Relaxed structures: Rh(111) on Y2SiO5(−111) (X2 oxyorthosilicate structure)

The metal film is strained to fit the substrate, and the learned potential PET-MAD placed it. DFT then relaxed the substrate's upper half and the film's two nearest planes, with the rest of the film rigid.

The substrate's slab alone (40 O, 8 Si and 16 Y atoms), relaxed in r2SCAN+rVV10:
64
Lattice="0.0849 7.9403 0 -9.5375 0 0 0 0 30.1728" pbc="T T F"
O -7.999 5.93 5.5
O -3.49 0.671 5.676
Y -0.515 5.414 5.823
Y -7.879 0.114 6.346
O -2.186 4.026 6.317
O -5.55 6.91 6.27
Si -4.835 0.364 6.511
O -6.074 1.439 6.547
O -0.557 7.296 6.732
O -9.173 1.95 7.126
Y -6.557 5.156 7.059
Y -1.949 1.122 7.151
O -4.619 4.204 7.642
O -9.205 4.611 7.642
Si -2.986 4.218 7.715
O -4.214 0.438 8.06
Si -8.74 3.123 8.179
O -7.638 6.921 8.176
O -7.147 3.366 8.405
O -2.463 5.534 8.537
O -2.709 2.829 8.592
Y -5.153 2.339 9.008
Y -0.366 6.321 9.042
O -1.608 0.215 9.237
O -9.395 2.911 9.652
Si -7.025 7.272 9.664
O -6.86 0.904 9.85
Y -3.55 7.168 9.813
O -5.685 6.387 9.869
Y -1.734 2.018 10.497
O -8.217 6.623 10.564
O -3.86 1.212 10.728
O -5.663 3.31 10.955
O -1.204 5.733 11.053
Y -7.746 2.47 11.176
O -3.724 6.05 11.825
O -2.669 3.578 11.857
Y -5.872 5.274 11.891
O -0.096 1.584 12.039
Si -2.392 5.146 12.003
O -7.893 4.273 12.459
Y -9.06 6.092 12.638
Y -4.352 2.152 12.701
O -6.778 1.659 13.092
O -6.968 6.894 13.172
O -2.35 1.119 13.27
Si -0.756 1.363 13.505
O -1.756 5.511 13.479
O -5.298 4.053 13.631
Si -6.519 0.275 13.98
O -0.213 7.811 14.038
O -4.886 0.275 14.058
Y -7.553 3.36 14.539
O -0.333 2.531 14.566
Y -2.853 7.269 14.61
O -8.865 5.122 14.959
O -3.432 3.04 15.121
Si -4.666 4.121 15.174
Y -1.621 4.372 15.322
O -7.326 0.487 15.371
O -3.85 5.508 15.404
Y -8.901 7.012 15.854
O -6.007 3.819 16.015
O -1.418 6.498 16.172

The strained film alone (48 Rh atoms), relaxed in r2SCAN+rVV10:
48
Lattice="0.0849 7.9403 0 -9.5375 0 0 0 0 30.1728" pbc="T T F"
Rh -8.039 1.069 18.157
Rh -3.271 1.069 18.157
Rh -5.641 2.393 18.157
Rh -0.872 2.393 18.157
Rh -8.011 3.716 18.157
Rh -3.242 3.716 18.157
Rh -5.613 5.039 18.157
Rh -0.844 5.039 18.157
Rh -7.983 6.363 18.157
Rh -3.214 6.363 18.157
Rh -5.584 7.686 18.157
Rh -0.815 7.686 18.157
Rh -4.839 1.063 20.304
Rh -0.07 1.063 20.304
Rh -7.209 2.387 20.304
Rh -2.44 2.387 20.304
Rh -4.81 3.71 20.304
Rh -0.042 3.71 20.304
Rh -7.181 5.034 20.304
Rh -2.412 5.034 20.304
Rh -4.782 6.357 20.304
Rh -0.013 6.357 20.304
Rh -7.152 7.68 20.304
Rh -2.384 7.68 20.304
Rh -6.405 1.056 22.452
Rh -1.636 1.056 22.452
Rh -8.775 2.38 22.452
Rh -4.006 2.38 22.452
Rh -6.376 3.703 22.452
Rh -1.607 3.703 22.452
Rh -8.746 5.027 22.452
Rh -3.978 5.027 22.452
Rh -6.348 6.35 22.452
Rh -1.579 6.35 22.452
Rh -8.718 7.673 22.452
Rh -3.949 7.673 22.452
Rh -7.994 1.056 24.639
Rh -3.225 1.056 24.639
Rh -5.596 2.38 24.639
Rh -0.827 2.38 24.639
Rh -7.966 3.703 24.639
Rh -3.197 3.703 24.639
Rh -5.567 5.027 24.639
Rh -0.798 5.027 24.639
Rh -7.937 6.35 24.639
Rh -3.169 6.35 24.639
Rh -5.539 7.673 24.639
Rh -0.77 7.673 24.639
